Relaxed structures: R-3m NaInSe2(10-14) on Pa-3 PtAs2(110)

3 cells of NaInSe2(10-14) on 2 of PtAs2(110), with [20-2-1] along [1-10]; the film is strained by +2.3% and +0.4% in the plane and −0.6% along its normal. The learned potential PET-MAD placed the film on the substrate, for up to three pairs of terminations. DFT then relaxed up to 6 Å on each side of the interface, with the rest of the substrate held and the rest of the film rigid, and the same atoms of each slab alone.

The interface (88 As, 24 In, 24 Na, 44 Pt and 48 Se atoms), relaxed in r2SCAN+rVV10:
228
Lattice="0 8.4793 0 -11.9915 0 0 0 0 60.48" pbc="T T F"
As -8.218 0.871 7.651
As -2.222 0.871 7.651
As -9.724 5.168 8.465
As -3.728 5.168 8.465
Pt -6.136 0.208 8.747
Pt -0.14 0.208 8.747
As -8.205 3.196 8.695
As -2.21 3.196 8.695
Pt -11.934 4.231 8.779
Pt -5.939 4.231 8.779
As -9.73 0.057 9.457
As -3.734 0.057 9.457
As -6.717 6.431 9.567
As -0.721 6.431 9.567
Pt -8.994 6.35 10.615
Pt -2.998 6.35 10.615
As -11.252 3.08 10.747
As -5.256 3.08 10.747
As -6.723 1.182 10.843
As -0.727 1.182 10.843
Pt -9.004 2.118 10.827
Pt -3.008 2.118 10.827
As -11.316 6.37 11.608
As -5.321 6.37 11.608
As -8.309 4.28 11.858
As -2.314 4.28 11.858
Pt -5.999 4.26 12.827
Pt -0.003 4.26 12.827
As -8.305 7.456 12.81
As -2.309 7.456 12.81
As -9.693 0.934 12.875
As -3.698 0.934 12.875
Pt -5.996 8.452 12.859
Pt -0.001 8.452 12.859
As -9.691 4.24 13.828
As -3.695 4.24 13.828
As -6.693 2.12 13.976
As -0.697 2.12 13.976
Pt -8.994 2.12 14.962
Pt -2.998 2.12 14.962
As -6.693 5.373 14.962
As -0.697 5.373 14.962
Pt -8.994 6.359 14.962
Pt -2.998 6.359 14.962
As -11.294 7.346 14.962
As -5.299 7.346 14.962
As -11.294 2.12 15.948
As -5.299 2.12 15.948
As -8.296 0 16.096
As -2.301 0 16.096
Pt -5.996 0 17.082
Pt 0 0 17.082
As -8.296 3.254 17.082
As -2.301 3.254 17.082
Pt -5.996 4.24 17.082
Pt 0 4.24 17.082
As -9.691 5.226 17.082
As -3.695 5.226 17.082
As -9.691 0 18.068
As -3.695 0 18.068
As -6.693 6.359 18.215
As -0.697 6.359 18.215
As -6.693 1.134 19.201
As -0.697 1.134 19.201
Pt -8.994 2.12 19.201
Pt -2.998 2.12 19.201
As -11.294 3.106 19.201
As -5.299 3.106 19.201
Pt -8.994 6.359 19.201
Pt -2.998 6.359 19.201
As -11.294 6.359 20.187
As -5.299 6.359 20.187
As -8.296 4.24 20.335
As -2.301 4.24 20.335
Pt -5.996 0 21.321
Pt 0 0 21.321
As -9.691 0.986 21.321
As -3.695 0.986 21.321
Pt -5.996 4.24 21.321
Pt 0 4.24 21.321
As -8.296 7.493 21.321
As -2.301 7.493 21.321
As -9.691 4.24 22.307
As -3.695 4.24 22.307
As -6.693 2.12 22.455
As -0.697 2.12 22.455
Pt -8.994 2.12 23.441
Pt -2.998 2.12 23.441
As -6.693 5.373 23.441
As -0.697 5.373 23.441
Pt -8.994 6.359 23.441
Pt -2.998 6.359 23.441
As -11.294 7.346 23.441
As -5.299 7.346 23.441
As -11.294 2.12 24.427
As -5.299 2.12 24.427
As -8.296 0 24.575
As -2.301 0 24.575
As -8.28 3.285 25.5
As -2.307 3.264 25.567
Pt -5.984 4.262 25.564
Pt -0.005 4.25 25.554
As -9.688 5.242 25.565
As -3.68 5.241 25.589
Pt -5.989 8.473 25.576
Pt -0.004 8.465 25.556
As -9.701 8.454 26.507
As -3.696 8.46 26.56
As -6.669 6.367 26.771
As -0.662 6.35 26.756
Pt -8.992 2.11 27.523
As -11.302 3.086 27.618
As -6.725 1.134 27.717
As -0.724 1.145 27.662
Pt -3.025 2.111 27.684
As -5.327 3.082 27.668
Pt -2.964 6.35 27.736
Pt -9.022 6.382 27.713
As -8.297 4.181 28.774
As -5.229 6.274 28.781
As -11.258 6.362 28.789
As -2.227 4.212 28.923
As -9.743 1.11 29.614
Pt -11.99 0.148 29.714
As -3.779 0.903 29.767
Pt -11.842 4.093 29.763
Pt -6.068 4.15 29.756
As -8.361 7.565 29.85
Pt -6.004 8.341 29.765
As -2.182 7.52 29.865
As -9.657 3.418 30.613
As -3.865 3.634 30.648
Se -7.131 4.907 32.082
In -5.57 7.117 32.227
Se -11.592 0.089 32.301
Se -11.749 4.86 32.251
In -9.41 6.763 32.309
Na -1.513 2.431 32.417
In -1.649 6.783 32.536
Se -3.653 4.946 32.689
Na -5.618 2.462 32.757
Se -7.568 0.41 32.885
Se -3.52 0.334 32.963
Na -9.761 2.214 33.015
Se -9.58 6.685 35.144
Na -11.558 4.403 35.442
Na -7.469 4.438 35.382
Se -5.543 6.674 35.406
Se -1.496 6.679 35.357
In -7.463 0.1 35.535
In -11.549 0.098 35.594
In -3.579 0.098 35.581
Se -1.474 2.058 35.589
Na -3.538 4.369 35.563
Se -9.549 2.07 35.69
Se -5.532 2.14 35.689
Se -11.522 0.141 38.282
Se -7.524 0.141 38.282
Se -3.527 0.141 38.282
In -9.523 2.087 38.378
In -5.526 2.087 38.378
In -1.528 2.087 38.378
Na -9.523 6.326 38.378
Na -5.526 6.326 38.378
Na -1.528 6.326 38.378
Se -11.522 4.032 38.473
Se -7.524 4.032 38.473
Se -3.527 4.032 38.473
Se -9.523 2.095 41.134
Se -5.526 2.095 41.134
Se -1.529 2.095 41.134
In -11.521 4.042 41.23
In -7.524 4.042 41.23
In -3.527 4.042 41.23
Na -11.521 8.281 41.23
Na -7.524 8.281 41.23
Na -3.527 8.281 41.23
Se -9.523 5.987 41.325
Se -5.526 5.987 41.325
Se -1.528 5.987 41.325
Se -11.522 4.05 43.986
Se -7.524 4.05 43.986
Se -3.527 4.05 43.986
Na -9.523 1.757 44.082
Na -5.526 1.757 44.082
Na -1.528 1.757 44.082
In -9.523 5.996 44.081
In -5.526 5.996 44.081
In -1.528 5.996 44.081
Se -11.522 7.942 44.177
Se -7.524 7.942 44.177
Se -3.527 7.942 44.177
Se -9.523 6.005 46.838
Se -5.526 6.005 46.838
Se -1.529 6.005 46.838
Na -11.521 3.712 46.934
Na -7.524 3.712 46.934
Na -3.527 3.712 46.934
In -11.521 7.951 46.933
In -7.524 7.951 46.933
In -3.527 7.951 46.933
Se -9.523 1.418 47.029
Se -5.526 1.418 47.029
Se -1.528 1.418 47.029
Se -11.522 3.381 49.737
Se -7.525 3.381 49.737
Se -3.528 3.381 49.737
Se -11.521 7.981 49.703
Se -7.524 7.981 49.703
Se -3.527 7.981 49.703
In -9.523 1.421 49.802
In -5.526 1.421 49.802
In -1.528 1.421 49.802
Na -9.523 5.684 49.854
Na -5.525 5.684 49.854
Na -1.528 5.684 49.854
In -11.516 3.557 52.378
In -7.519 3.557 52.378
In -3.522 3.557 52.378
Se -9.525 1.581 52.554
Se -5.528 1.581 52.554
Se -1.531 1.581 52.554
Na -11.515 7.666 52.657
Na -7.518 7.666 52.657
Na -3.52 7.666 52.657
Se -9.516 5.309 52.858
Se -5.519 5.309 52.858
Se -1.522 5.309 52.858

The strained slab of R-3m NaInSe2(10-14) alone (24 In, 24 Na and 48 Se atoms), relaxed in r2SCAN+rVV10:
96
Lattice="0 8.4793 0 -11.9915 0 0 0 0 33.6" pbc="T T F"
Se -11.494 4.803 6.601
Se -7.497 4.806 6.598
Se -3.5 4.801 6.601
Na -9.497 2.434 6.775
Na -5.504 2.43 6.774
Na -1.502 2.44 6.776
Se -11.495 0.037 6.89
Se -7.498 0.04 6.891
Se -3.5 0.035 6.89
In -1.502 6.548 7.078
In -9.496 6.552 7.078
In -5.498 6.55 7.078
Na -11.494 4.404 9.598
Na -7.497 4.405 9.596
Na -3.5 4.404 9.597
In -11.494 0.189 9.654
In -7.497 0.19 9.654
In -3.5 0.189 9.654
Se -9.496 2.112 9.736
Se -5.498 2.111 9.736
Se -1.502 2.111 9.736
Se -9.496 6.705 9.715
Se -5.499 6.705 9.715
Se -1.502 6.705 9.715
Se -11.495 0.191 12.429
Se -7.498 0.191 12.429
Se -3.501 0.191 12.429
In -9.496 2.137 12.525
In -5.499 2.137 12.525
In -1.502 2.137 12.525
Na -9.496 6.376 12.525
Na -5.499 6.376 12.525
Na -1.502 6.376 12.525
Se -11.495 4.082 12.62
Se -7.498 4.082 12.62
Se -3.5 4.082 12.62
Se -9.496 2.146 15.281
Se -5.499 2.146 15.281
Se -1.502 2.146 15.281
In -11.495 4.091 15.377
In -7.498 4.091 15.377
In -3.5 4.091 15.377
Na -11.495 8.331 15.377
Na -7.497 8.331 15.377
Na -3.5 8.331 15.377
Se -9.496 6.037 15.472
Se -5.499 6.037 15.472
Se -1.502 6.037 15.472
Se -11.495 4.1 18.133
Se -7.498 4.1 18.133
Se -3.501 4.1 18.133
Na -9.496 1.807 18.229
Na -5.499 1.807 18.229
Na -1.502 1.807 18.229
In -9.496 6.046 18.229
In -5.499 6.046 18.229
In -1.502 6.046 18.229
Se -11.495 7.992 18.324
Se -7.498 7.992 18.324
Se -3.5 7.992 18.324
Se -9.496 6.055 20.985
Se -5.499 6.055 20.985
Se -1.502 6.055 20.985
Na -11.495 3.762 21.081
Na -7.497 3.762 21.081
Na -3.5 3.762 21.081
In -11.495 8.001 21.081
In -7.498 8.001 21.081
In -3.5 8.001 21.081
Se -9.496 1.468 21.176
Se -5.499 1.468 21.176
Se -1.502 1.468 21.176
In -9.496 1.471 23.95
In -5.499 1.471 23.95
In -1.502 1.471 23.95
Se -11.496 3.43 23.884
Se -7.498 3.43 23.884
Se -3.501 3.43 23.884
Se -11.494 8.031 23.85
Se -7.497 8.031 23.85
Se -3.5 8.031 23.85
Na -9.496 5.734 24.001
Na -5.499 5.734 24.001
Na -1.502 5.734 24.001
In -11.49 3.607 26.525
In -7.492 3.607 26.525
In -3.495 3.607 26.525
Se -9.498 1.631 26.701
Se -5.501 1.631 26.701
Se -1.504 1.631 26.701
Na -11.488 7.716 26.804
Na -7.491 7.716 26.804
Na -3.494 7.716 26.804
Se -9.489 5.359 27.006
Se -5.492 5.359 27.006
Se -1.495 5.359 27.006
